Relaxed structures: Fm-3m Al(111) on Fd-3m Bi2Ru2O7(111)

19 cells of Al(111) on 3 of Bi2Ru2O7(111), with [5-3-2] along [1-21]; the film is strained by +2.5% and +2.5% in the plane and −1.8% along its normal. The learned potential PET-MAD placed the film on the substrate, for up to three pairs of terminations. DFT then relaxed up to 6 Å on each side of the interface, with the rest of the substrate held and the rest of the film rigid, and the same atoms of each slab alone.

The interface (Al114Bi24O84Ru24), relaxed in r2SCAN+rVV10:
246
Lattice="0 12.5734 0 -10.8889 -6.2867 0 0 0 38.4" pbc="T T F"
O -9.392 -1.227 7.319
O -4.965 -1.233 7.341
O -2.133 -1.227 7.319
O -8.595 5.054 7.341
O -5.762 5.059 7.319
O -1.335 5.054 7.341
O -10.815 -3.689 7.36
Bi -7.486 -0.103 7.36
Bi -0.227 -0.103 7.36
O -7.185 2.598 7.36
Bi -3.856 6.183 7.36
O -3.555 8.884 7.36
Ru -5.323 -3.064 7.726
Ru -8.952 3.223 7.726
Ru -1.693 3.223 7.726
Ru -9.07 -3.117 7.787
O -7.223 -2.444 7.772
Ru -10.871 -0.011 7.786
Ru -3.611 -0.012 7.786
O -9.356 1.256 7.785
O -2.097 1.256 7.785
Ru -5.441 3.17 7.787
O -10.852 3.843 7.772
O -3.593 3.843 7.772
Ru -7.241 6.275 7.786
O -5.727 7.542 7.785
Ru -1.811 9.456 7.787
O -8.587 -4.955 8.242
O -4.957 1.331 8.242
O -1.327 7.618 8.242
O -7.275 -0.006 9.439
O -0.015 -0.006 9.439
O -3.645 6.281 9.439
O -8.75 3.326 9.632
O -1.49 3.326 9.632
O -5.12 9.613 9.632
O -9.354 -2.949 9.679
O -10.867 -0.338 9.679
O -3.607 -0.338 9.679
O -5.725 3.338 9.679
O -7.237 5.948 9.679
O -2.095 9.624 9.679
Bi -9.049 -5.225 10.503
Bi -5.42 1.062 10.503
Bi -1.79 7.348 10.503
Ru -10.877 -2.087 10.611
Ru -3.618 -2.087 10.611
Ru -7.247 4.2 10.611
Bi -7.208 -1.994 10.777
Bi -8.957 1.068 10.764
Bi -1.698 1.068 10.764
Bi -10.837 4.293 10.777
Bi -3.578 4.293 10.777
Bi -5.328 7.355 10.764
O -7.228 -4.167 11.258
O -10.857 2.12 11.258
O -3.598 2.12 11.258
O -7.293 2.484 11.648
O -0.034 2.484 11.648
O -3.663 8.771 11.648
O -5.121 -1.272 11.652
O -9.376 -1.227 11.654
O -8.751 5.014 11.652
O -1.491 5.014 11.652
O -5.746 5.059 11.654
O -2.116 11.346 11.654
O -8.783 0.871 13.049
O -7.231 -1.56 13.075
O -1.398 0.826 13.082
O -5.69 0.878 13.088
O -3.585 4.552 13.072
O -5.143 7.168 13.08
O -0.014 10.839 13.104
O -2.287 7.074 13.209
O -9.362 7.154 13.228
Ru -7.242 2.09 13.546
Ru -10.882 -4.165 13.591
Ru -9.014 -1.038 13.615
Ru -5.437 -1.031 13.618
Ru -1.84 -1.028 13.636
Bi -3.806 2.141 13.633
Bi -10.751 2.201 13.639
Ru -9.064 5.207 13.589
Ru -5.389 5.23 13.58
Ru -1.798 5.274 13.581
Bi -7.348 8.175 13.63
Ru -3.601 8.4 13.619
O -8.784 3.286 13.895
O -5.724 3.325 13.884
O -7.22 5.894 14.129
O -9.338 -2.933 14.195
O -5.082 -2.921 14.183
O -10.848 -0.398 14.174
O -3.637 -0.352 14.208
O -1.461 3.384 14.184
O -2.161 9.639 14.195
O -7.233 1.386 15.182
O -5.044 5.646 15.467
O -10.829 -4.492 15.572
O -9.332 5.32 15.557
O -2.126 5.444 15.595
O -3.662 8.1 15.65
O -8.699 -0.901 15.747
O -1.624 -0.848 15.681
O -5.696 -0.873 15.756
O -3.58 2.156 15.914
Ru -10.848 6.262 15.938
O -7.642 7.968 15.933
O -0.026 8.186 15.863
Bi -9.132 -3.066 16.38
Bi -10.843 -0.141 16.357
Bi -1.92 3.381 16.444
Bi -7.055 5.834 16.398
Bi -5.509 9.354 16.416
Bi -3.822 -0.06 16.493
Ru -3.647 6.331 16.622
Bi -1.9 9.301 16.555
Ru -7.149 0.502 16.739
Bi -8.871 2.57 17.464
Bi -5.687 2.798 17.489
O -5.264 7.151 17.621
O -3.833 10.158 17.598
O -3.35 4.673 17.733
O -2.168 7.28 17.726
Al -10.792 -6.144 18.323
O -9.454 -5.119 19.03
O -7.09 0.003 18.956
O -1.444 0.831 19.017
O -8.307 -2.538 19.145
O -0.297 3.423 19.14
O -10.064 -0.31 19.168
O -10.631 4.842 19.155
O -7.82 5.236 19.215
Al -5.145 7.221 19.412
Al -3.895 9.922 19.397
Al -3.437 4.735 19.515
Al -2.237 7.464 19.511
Al -8.465 -0.864 19.802
Al -10.24 1.438 19.832
Al -7.312 1.757 19.847
Al -9.662 -3.534 19.876
Al -6.705 -3.163 19.893
Al -5.533 -0.505 19.879
Al -2.724 -0.162 19.918
Al -1.669 2.428 19.888
Al -9.127 4.161 19.903
Al -6.239 4.551 19.917
Al -0.592 5.085 19.917
Al -1.075 10.076 19.853
Al -4.429 2.107 19.953
Al -7.97 6.871 19.957
Al -3.555 6.437 21.998
Al -8.681 0.799 22.106
Al -10.428 3.087 22.119
Al -7.536 3.443 22.144
Al -4.672 3.811 22.129
Al -0.736 6.779 22.121
Al -5.205 8.712 22.121
Al -2.421 9.03 22.09
Al -8.111 -4.155 22.186
Al -9.85 -1.844 22.187
Al -6.936 -1.521 22.153
Al -4.098 -1.26 22.16
Al -5.813 1.127 22.152
Al -2.95 1.429 22.186
Al -0.11 1.783 22.186
Al -1.869 4.131 22.15
Al -9.286 5.779 22.216
Al -6.35 6.135 22.174
Al -1.257 11.683 22.173
Al -9.476 -5.149 24.402
Al -8.329 -2.503 24.402
Al -5.464 -2.172 24.402
Al -10.049 -0.186 24.402
Al -7.183 0.144 24.402
Al -4.318 0.475 24.402
Al -1.452 0.806 24.402
Al -8.902 2.461 24.402
Al -6.037 2.792 24.402
Al -3.172 3.123 24.402
Al -0.306 3.453 24.402
Al -10.622 4.777 24.402
Al -7.756 5.108 24.402
Al -4.891 5.439 24.402
Al -2.025 5.77 24.402
Al -6.61 7.755 24.402
Al -3.745 8.086 24.402
Al -0.879 8.416 24.402
Al -2.598 10.733 24.402
Al -10.813 -6.142 26.657
Al -9.667 -3.495 26.657
Al -6.801 -3.164 26.657
Al -8.521 -0.848 26.657
Al -5.655 -0.517 26.657
Al -2.79 -0.186 26.657
Al -10.24 1.468 26.657
Al -7.374 1.799 26.657
Al -4.509 2.13 26.657
Al -1.643 2.461 26.657
Al -9.094 4.115 26.657
Al -6.228 4.446 26.657
Al -3.363 4.777 26.657
Al -0.497 5.108 26.657
Al -7.947 6.762 26.657
Al -5.082 7.093 26.657
Al -2.216 7.424 26.657
Al -3.936 9.74 26.657
Al -1.07 10.071 26.657
Al -8.136 -4.16 28.906
Al -9.856 -1.844 28.906
Al -6.99 -1.513 28.906
Al -4.125 -1.182 28.906
Al -8.71 0.803 28.906
Al -5.844 1.134 28.906
Al -2.979 1.465 28.906
Al -0.113 1.796 28.906
Al -10.429 3.12 28.906
Al -7.563 3.45 28.906
Al -4.698 3.781 28.906
Al -1.832 4.112 28.906
Al -9.283 5.767 28.906
Al -6.417 6.097 28.906
Al -3.552 6.428 28.906
Al -0.686 6.759 28.906
Al -5.271 8.745 28.906
Al -2.405 9.075 28.906
Al -1.259 11.723 28.906
Al -9.477 -5.157 31.19
Al -8.331 -2.51 31.19
Al -5.466 -2.179 31.19
Al -10.05 -0.194 31.19
Al -7.185 0.137 31.19
Al -4.319 0.468 31.19
Al -1.454 0.798 31.19
Al -8.904 2.453 31.19
Al -6.039 2.784 31.19
Al -3.173 3.115 31.19
Al -0.308 3.446 31.19
Al -10.624 4.769 31.19
Al -7.758 5.1 31.19
Al -4.893 5.431 31.19
Al -2.027 5.762 31.19
Al -6.612 7.747 31.19
Al -3.746 8.078 31.19
Al -0.881 8.409 31.19
Al -2.6 10.725 31.19

The strained slab of Fm-3m Al(111) alone (Al114), relaxed in r2SCAN+rVV10:
114
Lattice="0 12.5734 0 -10.8889 -6.2867 0 0 0 25.6" pbc="T T F"
Al -9.635 -3.695 7.14
Al -6.769 -3.364 7.14
Al -8.488 -1.048 7.14
Al -5.623 -0.717 7.14
Al -2.757 -0.386 7.14
Al -10.208 1.268 7.14
Al -7.342 1.599 7.14
Al -4.477 1.93 7.14
Al -1.611 2.261 7.14
Al -9.062 3.916 7.14
Al -6.196 4.246 7.14
Al -3.331 4.577 7.14
Al -0.465 4.908 7.14
Al -10.781 6.232 7.14
Al -7.915 6.563 7.14
Al -5.05 6.893 7.14
Al -2.184 7.224 7.14
Al -3.904 9.54 7.14
Al -1.038 9.871 7.14
Al -8.103 -4.359 9.423
Al -9.822 -2.043 9.423
Al -6.957 -1.712 9.423
Al -4.091 -1.382 9.423
Al -8.676 0.604 9.423
Al -5.811 0.935 9.423
Al -2.945 1.265 9.423
Al -0.08 1.596 9.423
Al -10.395 2.92 9.423
Al -7.53 3.251 9.423
Al -4.664 3.582 9.423
Al -1.799 3.913 9.423
Al -9.249 5.567 9.423
Al -6.384 5.898 9.423
Al -3.518 6.229 9.423
Al -0.653 6.56 9.423
Al -5.238 8.545 9.423
Al -2.372 8.876 9.423
Al -1.226 11.523 9.423
Al -9.441 -5.351 11.673
Al -8.295 -2.704 11.673
Al -5.429 -2.373 11.673
Al -10.014 -0.388 11.673
Al -7.149 -0.057 11.673
Al -4.283 0.274 11.673
Al -1.418 0.605 11.673
Al -8.868 2.259 11.673
Al -6.003 2.59 11.673
Al -3.137 2.921 11.673
Al -0.272 3.252 11.673
Al -10.587 4.575 11.673
Al -7.722 4.906 11.673
Al -4.856 5.237 11.673
Al -1.991 5.568 11.673
Al -6.576 7.553 11.673
Al -3.71 7.884 11.673
Al -0.845 8.215 11.673
Al -2.564 10.531 11.673
Al -9.632 -3.697 13.927
Al -6.767 -3.366 13.927
Al -8.486 -1.05 13.927
Al -5.62 -0.719 13.927
Al -2.755 -0.388 13.927
Al -10.205 1.266 13.927
Al -7.34 1.597 13.927
Al -4.474 1.928 13.927
Al -1.609 2.259 13.927
Al -9.059 3.913 13.927
Al -6.194 4.244 13.927
Al -3.328 4.575 13.927
Al -0.463 4.906 13.927
Al -10.778 6.23 13.927
Al -7.913 6.56 13.927
Al -5.047 6.891 13.927
Al -2.182 7.222 13.927
Al -3.901 9.538 13.927
Al -1.036 9.869 13.927
Al -8.102 -4.362 16.177
Al -9.821 -2.045 16.177
Al -6.956 -1.714 16.177
Al -4.09 -1.384 16.177
Al -8.675 0.602 16.177
Al -5.809 0.933 16.177
Al -2.944 1.264 16.177
Al -0.079 1.594 16.177
Al -10.394 2.918 16.177
Al -7.529 3.249 16.177
Al -4.663 3.58 16.177
Al -1.798 3.91 16.177
Al -9.248 5.565 16.177
Al -6.383 5.896 16.177
Al -3.517 6.227 16.177
Al -0.652 6.558 16.177
Al -5.236 8.543 16.177
Al -2.371 8.874 16.177
Al -1.225 11.521 16.177
Al -9.443 -5.359 18.46
Al -8.297 -2.712 18.46
Al -5.431 -2.381 18.46
Al -10.016 -0.396 18.46
Al -7.15 -0.065 18.46
Al -4.285 0.266 18.46
Al -1.419 0.597 18.46
Al -8.87 2.251 18.46
Al -6.004 2.582 18.46
Al -3.139 2.913 18.46
Al -0.273 3.244 18.46
Al -10.589 4.567 18.46
Al -7.723 4.898 18.46
Al -4.858 5.229 18.46
Al -1.993 5.56 18.46
Al -6.577 7.545 18.46
Al -3.712 7.876 18.46
Al -0.846 8.207 18.46
Al -2.566 10.523 18.46
